Relaxed structures from a DFT study of the etch step *RuCl + *Cl → RuCl2(g) (the Ru is an adatom, and takes Cl from the terrace) on Ru(0001) with 6.0 Cl per nm² on its terrace

They can include metastable forms and reference structures, such as a clean host or a free molecule. Learned potentials proposed many of the starting structures, and made any amorphous part.

A slab (Cl7Ru65), relaxed in r2SCAN+rVV10 with the first 32 atoms held:
72
Lattice="10.788 0 0 -5.394 9.3427 0 0 0 22.5" pbc="T T F"
Ru 0 1.557 6
Ru 2.697 1.557 6
Ru 5.394 1.557 6
Ru 8.091 1.557 6
Ru -1.348 3.893 6
Ru 1.349 3.893 6
Ru 4.046 3.893 6
Ru 6.743 3.893 6
Ru -2.697 6.229 6
Ru 0 6.229 6
Ru 2.697 6.229 6
Ru 5.394 6.229 6
Ru -4.045 8.564 6
Ru -1.348 8.564 6
Ru 1.349 8.564 6
Ru 4.046 8.564 6
Ru 1.349 0.779 8.126
Ru 4.045 0.779 8.126
Ru 6.743 0.779 8.126
Ru 9.44 0.779 8.126
Ru 0 3.114 8.126
Ru 2.697 3.114 8.126
Ru 5.394 3.114 8.126
Ru 8.091 3.114 8.126
Ru -1.348 5.45 8.126
Ru 1.349 5.45 8.126
Ru 4.046 5.45 8.126
Ru 6.743 5.45 8.126
Ru -2.697 7.786 8.126
Ru 0 7.786 8.126
Ru 2.697 7.786 8.126
Ru 5.394 7.786 8.126
Ru -0.004 1.559 10.237
Ru 2.702 1.552 10.248
Ru 8.094 1.564 10.242
Ru -1.348 3.899 10.244
Ru 1.347 3.906 10.242
Ru 6.734 3.888 10.249
Ru -2.689 6.238 10.247
Ru 0.009 6.236 10.244
Ru 5.381 6.237 10.25
Ru -4.047 8.564 10.245
Ru 5.387 1.568 10.255
Ru 4.052 3.899 10.252
Ru 2.697 6.23 10.309
Ru -1.352 8.564 10.254
Ru 1.346 8.552 10.262
Ru 4.039 8.565 10.254
Ru 4.062 0.74 12.299
Ru 1.334 0.804 12.278
Ru 6.766 0.794 12.273
Ru 9.425 0.784 12.281
Ru 0.022 3.115 12.294
Ru 2.684 3.11 12.293
Ru 5.37 3.117 12.321
Ru 8.104 3.147 12.284
Ru -1.345 5.424 12.305
Ru 1.238 5.394 12.347
Ru 6.74 5.428 12.278
Ru -2.743 7.803 12.304
Ru -0.044 7.799 12.321
Ru 5.427 7.793 12.305
Ru 4.127 5.393 12.355
Ru 2.701 7.904 12.389
Ru 2.631 6.083 14.041
Cl 1.267 2.289 14.242
Cl -2.548 4.585 14.242
Cl 8.188 0.208 14.27
Cl -4.125 7.709 14.358
Cl -0.687 8.943 14.351
Cl 5.044 3.199 14.6
Cl 2.467 6.029 16.25

A slab (Cl7Ru65), relaxed in r2SCAN+rVV10 with the first 32 atoms held:
72
Lattice="10.788 0 0 -5.394 9.3427 0 0 0 22.5" pbc="T T F"
Ru 0 1.557 6
Ru 2.697 1.557 6
Ru 5.394 1.557 6
Ru 8.091 1.557 6
Ru -1.348 3.893 6
Ru 1.349 3.893 6
Ru 4.046 3.893 6
Ru 6.743 3.893 6
Ru -2.697 6.229 6
Ru 0 6.229 6
Ru 2.697 6.229 6
Ru 5.394 6.229 6
Ru -4.045 8.564 6
Ru -1.348 8.564 6
Ru 1.349 8.564 6
Ru 4.046 8.564 6
Ru 1.349 0.779 8.126
Ru 4.045 0.779 8.126
Ru 6.743 0.779 8.126
Ru 9.44 0.779 8.126
Ru 0 3.114 8.126
Ru 2.697 3.114 8.126
Ru 5.394 3.114 8.126
Ru 8.091 3.114 8.126
Ru -1.348 5.45 8.126
Ru 1.349 5.45 8.126
Ru 4.046 5.45 8.126
Ru 6.743 5.45 8.126
Ru -2.697 7.786 8.126
Ru 0 7.786 8.126
Ru 2.697 7.786 8.126
Ru 5.394 7.786 8.126
Ru 2.702 1.556 10.242
Ru 8.094 1.558 10.245
Ru 1.353 3.881 10.236
Ru 2.708 6.228 10.24
Ru 5.394 6.216 10.244
Ru 1.345 8.562 10.239
Ru 4.045 8.561 10.249
Ru -0.004 1.552 10.254
Ru 5.4 1.562 10.251
Ru -1.341 3.895 10.254
Ru 4.042 3.896 10.287
Ru 6.734 3.899 10.259
Ru -2.699 6.231 10.261
Ru -0.019 6.232 10.256
Ru -4.045 8.569 10.253
Ru -1.352 8.558 10.253
Ru 1.39 0.812 12.306
Ru 4.029 0.76 12.29
Ru 6.752 0.785 12.29
Ru 9.46 0.754 12.296
Ru 0.02 3.123 12.298
Ru 2.623 3.082 12.342
Ru 8.085 3.096 12.28
Ru -1.36 5.436 12.324
Ru 1.337 5.428 12.275
Ru 6.739 5.474 12.309
Ru 4.033 5.593 12.343
Ru -2.693 7.77 12.313
Ru 0.032 7.802 12.29
Ru 2.665 7.778 12.306
Ru 5.34 7.804 12.311
Ru 5.489 3.065 12.376
Ru 3.908 4.028 14.036
Cl 2.849 0.473 14.344
Cl 6.911 2.337 14.273
Cl 0.097 4.512 14.269
Cl -2.976 6.266 14.307
Cl 1.286 7.959 14.341
Cl 4.839 9.065 14.342
Cl 3.676 4.289 16.226

A slab (Cl7Ru65), relaxed in r2SCAN+rVV10 with the first 32 atoms held:
72
Lattice="10.788 0 0 -5.394 9.3427 0 0 0 22.5" pbc="T T F"
Ru 0 1.557 6
Ru 2.697 1.557 6
Ru 5.394 1.557 6
Ru 8.091 1.557 6
Ru -1.348 3.893 6
Ru 1.349 3.893 6
Ru 4.046 3.893 6
Ru 6.743 3.893 6
Ru -2.697 6.229 6
Ru 0 6.229 6
Ru 2.697 6.229 6
Ru 5.394 6.229 6
Ru -4.045 8.564 6
Ru -1.348 8.564 6
Ru 1.349 8.564 6
Ru 4.046 8.564 6
Ru 1.349 0.779 8.126
Ru 4.045 0.779 8.126
Ru 6.743 0.779 8.126
Ru 9.44 0.779 8.126
Ru 0 3.114 8.126
Ru 2.697 3.114 8.126
Ru 5.394 3.114 8.126
Ru 8.091 3.114 8.126
Ru -1.348 5.45 8.126
Ru 1.349 5.45 8.126
Ru 4.046 5.45 8.126
Ru 6.743 5.45 8.126
Ru -2.697 7.786 8.126
Ru 0 7.786 8.126
Ru 2.697 7.786 8.126
Ru 5.394 7.786 8.126
Ru 8.075 1.566 10.246
Ru -1.346 3.887 10.241
Ru 1.354 3.89 10.245
Ru -2.7 6.228 10.238
Ru 0.007 6.232 10.23
Ru -4.045 8.572 10.24
Ru -1.352 8.573 10.24
Ru 0.006 1.564 10.253
Ru 2.692 1.559 10.25
Ru 5.388 1.558 10.253
Ru 4.036 3.912 10.268
Ru 6.742 3.895 10.256
Ru 2.692 6.221 10.307
Ru 5.39 6.232 10.254
Ru 4.042 8.544 10.26
Ru 1.355 8.562 10.26
Ru 1.335 0.75 12.296
Ru 4.043 0.799 12.284
Ru 6.754 0.772 12.291
Ru 9.415 0.777 12.257
Ru -0.035 3.134 12.314
Ru 2.695 3.087 12.32
Ru 5.389 3.091 12.295
Ru 8.12 3.129 12.297
Ru 1.244 5.385 12.333
Ru -1.338 5.46 12.287
Ru 6.731 5.455 12.285
Ru -2.678 7.783 12.272
Ru -0.035 7.784 12.289
Ru 5.444 7.823 12.305
Ru 4.168 5.414 12.41
Ru 2.681 7.875 12.384
Ru 2.483 6.032 14.068
Cl -1.378 7.085 14.244
Cl 7.902 0.078 14.295
Cl 3.969 2.164 14.264
Cl -1.356 3.258 14.345
Cl -4.77 9.053 14.349
Cl 5.65 5.218 14.397
Cl 2.121 5.625 16.222

A slab (Cl7Ru65, net moment 1.1 μB), relaxed in r2SCAN+rVV10 with the first 32 atoms held:
72
Lattice="10.788 0 0 -5.394 9.3427 0 0 0 22.5" pbc="T T F"
Ru 0 1.557 6
Ru 2.697 1.557 6
Ru 5.394 1.557 6
Ru 8.091 1.557 6
Ru -1.348 3.893 6
Ru 1.349 3.893 6
Ru 4.046 3.893 6
Ru 6.743 3.893 6
Ru -2.697 6.229 6
Ru 0 6.229 6
Ru 2.697 6.229 6
Ru 5.394 6.229 6
Ru -4.045 8.564 6
Ru -1.348 8.564 6
Ru 1.349 8.564 6
Ru 4.046 8.564 6
Ru 1.349 0.779 8.126
Ru 4.045 0.779 8.126
Ru 6.743 0.779 8.126
Ru 9.44 0.779 8.126
Ru 0 3.114 8.126
Ru 2.697 3.114 8.126
Ru 5.394 3.114 8.126
Ru 8.091 3.114 8.126
Ru -1.348 5.45 8.126
Ru 1.349 5.45 8.126
Ru 4.046 5.45 8.126
Ru 6.743 5.45 8.126
Ru -2.697 7.786 8.126
Ru 0 7.786 8.126
Ru 2.697 7.786 8.126
Ru 5.394 7.786 8.126
Ru 8.075 1.566 10.247
Ru -1.346 3.888 10.242
Ru 1.353 3.889 10.245
Ru -2.701 6.228 10.238
Ru 0.007 6.233 10.23
Ru -4.045 8.573 10.239
Ru -1.352 8.573 10.239
Ru 0.006 1.565 10.254
Ru 2.692 1.559 10.251
Ru 5.388 1.557 10.254
Ru 4.036 3.912 10.268
Ru 6.742 3.895 10.257
Ru 2.692 6.221 10.305
Ru 5.389 6.232 10.254
Ru 4.042 8.544 10.259
Ru 1.355 8.562 10.26
Ru 1.335 0.751 12.296
Ru 4.042 0.799 12.284
Ru 6.753 0.772 12.293
Ru 9.415 0.776 12.258
Ru -0.035 3.133 12.313
Ru 2.696 3.089 12.321
Ru 5.389 3.091 12.295
Ru 8.12 3.129 12.298
Ru 1.245 5.384 12.331
Ru -1.338 5.461 12.286
Ru 6.729 5.455 12.285
Ru -2.678 7.783 12.272
Ru -0.034 7.784 12.291
Ru 5.444 7.824 12.305
Ru 4.164 5.417 12.408
Ru 2.682 7.873 12.381
Ru 2.478 6.04 14.081
Cl -1.379 7.081 14.243
Cl 7.897 0.068 14.296
Cl 3.965 2.166 14.264
Cl -1.356 3.247 14.347
Cl -4.775 9.055 14.349
Cl 5.64 5.215 14.396
Cl 2.095 5.623 16.232

A slab (Cl5Ru64), relaxed in r2SCAN+rVV10 with the first 32 atoms held:
69
Lattice="10.788 0 0 -5.394 9.3427 0 0 0 22.5" pbc="T T F"
Ru 0 1.557 6
Ru 2.697 1.557 6
Ru 5.394 1.557 6
Ru 8.091 1.557 6
Ru -1.348 3.893 6
Ru 1.349 3.893 6
Ru 4.046 3.893 6
Ru 6.743 3.893 6
Ru -2.697 6.229 6
Ru 0 6.229 6
Ru 2.697 6.229 6
Ru 5.394 6.229 6
Ru -4.045 8.564 6
Ru -1.348 8.564 6
Ru 1.349 8.564 6
Ru 4.046 8.564 6
Ru 1.349 0.779 8.126
Ru 4.045 0.779 8.126
Ru 6.743 0.779 8.126
Ru 9.44 0.779 8.126
Ru 0 3.114 8.126
Ru 2.697 3.114 8.126
Ru 5.394 3.114 8.126
Ru 8.091 3.114 8.126
Ru -1.348 5.45 8.126
Ru 1.349 5.45 8.126
Ru 4.046 5.45 8.126
Ru 6.743 5.45 8.126
Ru -2.697 7.786 8.126
Ru 0 7.786 8.126
Ru 2.697 7.786 8.126
Ru 5.394 7.786 8.126
Ru 0.01 1.564 10.246
Ru 2.694 1.562 10.249
Ru -2.698 6.227 10.249
Ru 5.388 6.231 10.248
Ru -4.055 8.565 10.246
Ru 5.397 1.547 10.259
Ru 8.076 1.558 10.257
Ru -1.349 3.891 10.251
Ru 1.349 3.905 10.263
Ru 4.031 3.895 10.253
Ru 6.743 3.897 10.257
Ru 0.007 6.224 10.257
Ru 2.683 6.234 10.26
Ru -1.346 8.567 10.254
Ru 1.355 8.57 10.258
Ru 4.034 8.55 10.258
Ru 1.342 0.738 12.299
Ru 4.038 0.812 12.31
Ru 6.738 0.753 12.292
Ru 9.4 0.79 12.287
Ru -0.019 3.124 12.303
Ru 2.69 3.089 12.319
Ru 5.411 3.13 12.287
Ru 8.106 3.097 12.297
Ru 6.719 5.445 12.288
Ru -1.331 5.472 12.295
Ru 1.37 5.457 12.3
Ru 4.047 5.459 12.313
Ru -2.69 7.777 12.289
Ru 0.014 7.775 12.315
Ru 2.672 7.781 12.296
Ru 5.387 7.806 12.302
Cl -1.382 2.417 14.244
Cl 5.453 4.779 14.243
Cl -1.306 6.965 14.241
Cl -4.683 8.842 14.348
Cl 3.416 1.956 14.356

A slab (Cl7Ru65), relaxed in r2SCAN+rVV10 with the first 32 atoms held:
72
Lattice="10.788 0 0 -5.394 9.3427 0 0 0 22.5" pbc="T T F"
Ru 0 1.557 6
Ru 2.697 1.557 6
Ru 5.394 1.557 6
Ru 8.091 1.557 6
Ru -1.348 3.893 6
Ru 1.349 3.893 6
Ru 4.046 3.893 6
Ru 6.743 3.893 6
Ru -2.697 6.229 6
Ru 0 6.229 6
Ru 2.697 6.229 6
Ru 5.394 6.229 6
Ru -4.045 8.564 6
Ru -1.348 8.564 6
Ru 1.349 8.564 6
Ru 4.046 8.564 6
Ru 1.349 0.779 8.126
Ru 4.045 0.779 8.126
Ru 6.743 0.779 8.126
Ru 9.44 0.779 8.126
Ru 0 3.114 8.126
Ru 2.697 3.114 8.126
Ru 5.394 3.114 8.126
Ru 8.091 3.114 8.126
Ru -1.348 5.45 8.126
Ru 1.349 5.45 8.126
Ru 4.046 5.45 8.126
Ru 6.743 5.45 8.126
Ru -2.697 7.786 8.126
Ru 0 7.786 8.126
Ru 2.697 7.786 8.126
Ru 5.394 7.786 8.126
Ru -0.013 1.559 10.236
Ru 2.696 1.56 10.23
Ru 5.392 1.555 10.243
Ru 1.346 3.899 10.236
Ru 6.729 3.899 10.249
Ru -2.697 6.237 10.244
Ru -4.053 8.565 10.238
Ru 4.037 8.563 10.237
Ru 8.085 1.545 10.258
Ru -1.342 3.902 10.254
Ru 4.041 3.917 10.271
Ru 0.011 6.232 10.27
Ru 2.685 6.236 10.275
Ru 5.368 6.229 10.271
Ru -1.343 8.559 10.27
Ru 1.354 8.553 10.272
Ru 1.359 0.798 12.266
Ru 4.009 0.799 12.278
Ru 6.722 0.806 12.317
Ru 9.427 0.782 12.311
Ru -0.009 3.119 12.308
Ru 2.691 3.09 12.279
Ru 5.4 3.09 12.289
Ru 8.086 3.133 12.261
Ru -1.373 5.444 12.306
Ru 6.748 5.445 12.275
Ru -2.748 7.801 12.29
Ru 5.42 7.805 12.291
Ru 1.221 5.346 12.351
Ru 4.063 5.437 12.381
Ru -0.019 7.793 12.372
Ru 2.724 7.945 12.356
Ru 2.083 6.573 14.14
Cl 2.803 1.682 14.259
Cl -0.724 1.935 14.34
Cl 6.245 2.023 14.338
Cl -2.657 4.849 14.26
Cl -4.101 7.916 14.34
Cl 3.968 5.429 14.792
Cl 0.154 7.66 14.812

A slab (Cl7Ru65), relaxed in r2SCAN+rVV10 with the first 32 atoms held:
72
Lattice="10.788 0 0 -5.394 9.3427 0 0 0 22.5" pbc="T T F"
Ru 0 1.557 6
Ru 2.697 1.557 6
Ru 5.394 1.557 6
Ru 8.091 1.557 6
Ru -1.348 3.893 6
Ru 1.349 3.893 6
Ru 4.046 3.893 6
Ru 6.743 3.893 6
Ru -2.697 6.229 6
Ru 0 6.229 6
Ru 2.697 6.229 6
Ru 5.394 6.229 6
Ru -4.045 8.564 6
Ru -1.348 8.564 6
Ru 1.349 8.564 6
Ru 4.046 8.564 6
Ru 1.349 0.779 8.126
Ru 4.045 0.779 8.126
Ru 6.743 0.779 8.126
Ru 9.44 0.779 8.126
Ru 0 3.114 8.126
Ru 2.697 3.114 8.126
Ru 5.394 3.114 8.126
Ru 8.091 3.114 8.126
Ru -1.348 5.45 8.126
Ru 1.349 5.45 8.126
Ru 4.046 5.45 8.126
Ru 6.743 5.45 8.126
Ru -2.697 7.786 8.126
Ru 0 7.786 8.126
Ru 2.697 7.786 8.126
Ru 5.394 7.786 8.126
Ru -0.003 1.563 10.246
Ru 2.691 1.558 10.212
Ru 8.077 1.56 10.249
Ru -2.698 6.226 10.245
Ru 5.397 6.233 10.241
Ru -1.345 8.549 10.242
Ru -4.052 8.571 10.233
Ru 1.342 8.57 10.249
Ru 4.043 8.567 10.246
Ru 5.396 1.585 10.274
Ru -1.346 3.903 10.25
Ru 1.349 3.903 10.266
Ru 4.032 3.898 10.299
Ru 6.715 3.899 10.278
Ru -0.001 6.225 10.271
Ru 2.695 6.227 10.287
Ru 1.375 0.791 12.285
Ru 4.011 0.766 12.256
Ru 6.724 0.76 12.295
Ru 9.44 0.807 12.276
Ru 2.586 3.014 12.325
Ru -0.021 3.085 12.302
Ru 8.088 3.094 12.275
Ru -1.387 5.476 12.302
Ru 6.785 5.474 12.304
Ru -2.713 7.812 12.275
Ru 0.02 7.798 12.292
Ru 2.683 7.829 12.31
Ru 5.383 7.79 12.269
Ru 5.418 3.095 12.391
Ru 1.319 5.444 12.37
Ru 4.089 5.595 12.374
Ru 3.382 4.092 14.148
Cl 2.666 0.039 14.246
Cl 9.474 2.256 14.244
Cl 4.385 7.132 14.349
Cl 1.075 8.734 14.295
Cl -2.7 5.54 14.355
Cl 5.304 3.004 14.798
Cl 1.429 5.176 14.799

A slab (Cl7Ru65), relaxed in r2SCAN+rVV10 with the first 32 atoms held:
72
Lattice="10.788 0 0 -5.394 9.3427 0 0 0 22.5" pbc="T T F"
Ru 0 1.557 6
Ru 2.697 1.557 6
Ru 5.394 1.557 6
Ru 8.091 1.557 6
Ru -1.348 3.893 6
Ru 1.349 3.893 6
Ru 4.046 3.893 6
Ru 6.743 3.893 6
Ru -2.697 6.229 6
Ru 0 6.229 6
Ru 2.697 6.229 6
Ru 5.394 6.229 6
Ru -4.045 8.564 6
Ru -1.348 8.564 6
Ru 1.349 8.564 6
Ru 4.046 8.564 6
Ru 1.349 0.779 8.126
Ru 4.045 0.779 8.126
Ru 6.743 0.779 8.126
Ru 9.44 0.779 8.126
Ru 0 3.114 8.126
Ru 2.697 3.114 8.126
Ru 5.394 3.114 8.126
Ru 8.091 3.114 8.126
Ru -1.348 5.45 8.126
Ru 1.349 5.45 8.126
Ru 4.046 5.45 8.126
Ru 6.743 5.45 8.126
Ru -2.697 7.786 8.126
Ru 0 7.786 8.126
Ru 2.697 7.786 8.126
Ru 5.394 7.786 8.126
Ru 8.093 1.548 10.249
Ru -0.003 1.552 10.249
Ru -1.355 3.891 10.239
Ru 6.735 3.891 10.244
Ru -2.703 6.225 10.233
Ru -0.007 6.235 10.237
Ru 5.395 6.225 10.214
Ru -4.036 8.579 10.243
Ru -1.348 8.568 10.247
Ru 2.699 1.561 10.272
Ru 5.38 1.556 10.25
Ru 1.349 3.892 10.282
Ru 4.033 3.893 10.267
Ru 2.694 6.221 10.301
Ru 1.355 8.543 10.279
Ru 4.019 8.558 10.277
Ru 4.041 0.735 12.304
Ru 1.316 0.796 12.297
Ru 6.76 0.792 12.276
Ru 9.475 0.781 12.304
Ru -0.042 3.109 12.293
Ru 5.424 3.115 12.301
Ru 8.066 3.104 12.277
Ru -1.347 5.439 12.265
Ru 4.184 5.407 12.329
Ru 6.718 5.467 12.284
Ru -2.714 7.758 12.277
Ru -0.044 7.811 12.307
Ru 5.416 7.766 12.255
Ru 2.712 3.091 12.37
Ru 1.211 5.419 12.365
Ru 2.696 7.822 12.394
Cl 6.796 2.398 14.242
Ru 2.853 5.55 14.158
Cl 0.005 0.927 14.349
Cl -0.292 4.698 14.301
Cl 6.754 6.919 14.25
Cl -0.767 8.899 14.356
Cl 2.883 3.311 14.796
Cl 2.802 7.755 14.802
